Relaxed structures: Fm-3m Cu(111) on P-4m2 HgCdTe2(112) [zincblende (110)]

11 cells of Cu(111) on 1 of HgCdTe2(112), with [2-31] along [1-10]; the film is strained by +3.0% and −3.6% in the plane and +0.3% along its normal. The learned potential PET-MAD placed the film on the substrate, for up to three pairs of terminations. DFT then relaxed up to 6 Å on each side of the interface, with the rest of the substrate held and the rest of the film rigid, and the same atoms of each slab alone.

The interface (Cd10Cu66Hg10Te20), relaxed in r2SCAN+rVV10:
106
Lattice="6.518 0 0 0 9.2441 0 0 0 48" pbc="T T F"
Te 4.772 6.883 7.208
Te 4.724 2.278 7.253
Hg 6.069 9.223 8.027
Cd 6.079 4.57 8.054
Hg 3.407 6.884 9.649
Cd 3.315 2.249 9.693
Te 1.703 4.575 9.806
Te 1.679 9.176 9.804
Te 4.888 2.227 12.07
Hg 0 4.543 12.075
Te 4.888 6.859 12.08
Cd 0 9.165 12.075
Hg 3.259 2.245 14.386
Te 1.629 4.561 14.391
Cd 3.259 6.867 14.386
Te 1.629 9.173 14.381
Te 4.888 2.263 16.702
Cd 0 4.569 16.697
Te 4.888 6.875 16.692
Hg 0 9.191 16.697
Cd 3.259 2.272 19.008
Te 1.629 4.578 19.003
Hg 3.259 6.894 19.008
Te 1.629 9.21 19.013
Te 4.888 2.28 21.314
Hg 0 4.596 21.319
Te 4.888 6.912 21.324
Cd 0 9.218 21.319
Hg 3.259 2.298 23.63
Te 1.629 4.614 23.635
Cd 3.259 6.92 23.63
Te 1.629 9.226 23.625
Te 4.965 6.861 25.85
Hg 6.506 9.236 25.924
Te 4.857 2.274 25.96
Cd 0.028 4.521 25.967
Te 1.598 4.557 28.332
Te 1.532 9.239 28.349
Cd 3.495 2.28 28.384
Hg 4.243 7.259 28.485
Cu 6.481 0.43 30.489
Cu 0.549 2.973 30.478
Cu 2.353 1.287 30.607
Cu 2.955 3.774 30.61
Cu 5.285 4.613 30.59
Cu 1.11 5.486 30.646
Cu 5.843 7.136 30.617
Cu 1.713 7.947 30.61
Cu 4.112 8.833 30.626
Cu 4.742 2.097 30.669
Cu 3.506 6.276 30.713
Cu 5.013 0.667 32.647
Cu 0.834 1.55 32.58
Cu 5.611 3.23 32.65
Cu 1.446 4.034 32.645
Cu 0.247 8.251 32.631
Cu 3.213 2.353 32.67
Cu 3.809 4.873 32.675
Cu 6.169 5.738 32.66
Cu 2.021 6.575 32.665
Cu 4.391 7.428 32.711
Cu 2.617 9.095 32.656
Cu 1.152 0.133 34.681
Cu 3.535 0.959 34.707
Cu 5.897 1.808 34.69
Cu 1.741 2.632 34.709
Cu 4.12 3.477 34.706
Cu 6.494 4.325 34.704
Cu 2.338 5.163 34.711
Cu 4.71 6.001 34.715
Cu 0.563 6.852 34.716
Cu 2.924 7.688 34.723
Cu 5.312 8.529 34.722
Cu 6.208 0.394 36.765
Cu 2.06 1.234 36.765
Cu 4.43 2.074 36.765
Cu 0.283 2.915 36.765
Cu 2.653 3.755 36.765
Cu 5.023 4.596 36.765
Cu 0.875 5.436 36.765
Cu 3.245 6.276 36.765
Cu 5.615 7.117 36.765
Cu 1.468 7.957 36.765
Cu 3.838 8.797 36.765
Cu 4.745 0.661 38.801
Cu 0.598 1.501 38.801
Cu 2.968 2.341 38.801
Cu 5.338 3.182 38.801
Cu 1.19 4.022 38.801
Cu 3.56 4.862 38.801
Cu 5.93 5.703 38.801
Cu 1.783 6.543 38.801
Cu 4.153 7.384 38.801
Cu 0.005 8.224 38.801
Cu 2.375 9.064 38.801
Cu 0.915 0.085 40.832
Cu 3.285 0.925 40.832
Cu 5.655 1.766 40.832
Cu 1.508 2.606 40.832
Cu 3.878 3.446 40.832
Cu 6.248 4.287 40.832
Cu 2.1 5.127 40.832
Cu 4.47 5.968 40.832
Cu 0.322 6.808 40.832
Cu 2.693 7.648 40.832
Cu 5.063 8.489 40.832

The strained slab of Fm-3m Cu(111) alone (Cu66), relaxed in r2SCAN+rVV10:
66
Lattice="6.518 0 0 0 9.2441 0 0 0 24" pbc="T T F"
Cu 6.439 0.432 6.916
Cu 2.292 1.272 6.916
Cu 4.662 2.112 6.916
Cu 0.514 2.953 6.916
Cu 2.884 3.793 6.916
Cu 5.255 4.634 6.916
Cu 1.107 5.474 6.916
Cu 3.477 6.314 6.916
Cu 5.847 7.155 6.916
Cu 1.699 7.995 6.916
Cu 4.069 8.835 6.916
Cu 4.979 0.699 8.947
Cu 0.832 1.539 8.947
Cu 3.202 2.379 8.947
Cu 5.572 3.22 8.947
Cu 1.424 4.06 8.947
Cu 3.794 4.901 8.947
Cu 6.164 5.741 8.947
Cu 2.017 6.581 8.947
Cu 4.387 7.422 8.947
Cu 0.239 8.262 8.947
Cu 2.609 9.102 8.947
Cu 1.145 0.126 10.982
Cu 3.515 0.966 10.982
Cu 5.885 1.807 10.982
Cu 1.737 2.647 10.982
Cu 4.107 3.487 10.982
Cu 6.478 4.328 10.982
Cu 2.33 5.168 10.982
Cu 4.7 6.009 10.982
Cu 0.552 6.849 10.982
Cu 2.922 7.689 10.982
Cu 5.292 8.53 10.982
Cu 6.201 0.398 13.017
Cu 2.053 1.238 13.017
Cu 4.423 2.079 13.017
Cu 0.275 2.919 13.017
Cu 2.645 3.759 13.017
Cu 5.016 4.6 13.017
Cu 0.868 5.44 13.017
Cu 3.238 6.281 13.017
Cu 5.608 7.121 13.017
Cu 1.46 7.961 13.017
Cu 3.83 8.802 13.017
Cu 4.738 0.665 15.053
Cu 0.59 1.505 15.053
Cu 2.96 2.346 15.053
Cu 5.33 3.186 15.053
Cu 1.183 4.027 15.053
Cu 3.553 4.867 15.053
Cu 5.923 5.707 15.053
Cu 1.775 6.548 15.053
Cu 4.145 7.388 15.053
Cu 6.516 8.228 15.053
Cu 2.368 9.069 15.053
Cu 0.908 0.089 17.084
Cu 3.278 0.93 17.084
Cu 5.648 1.77 17.084
Cu 1.5 2.61 17.084
Cu 3.87 3.451 17.084
Cu 6.24 4.291 17.084
Cu 2.093 5.132 17.084
Cu 4.463 5.972 17.084
Cu 0.315 6.812 17.084
Cu 2.685 7.653 17.084
Cu 5.055 8.493 17.084
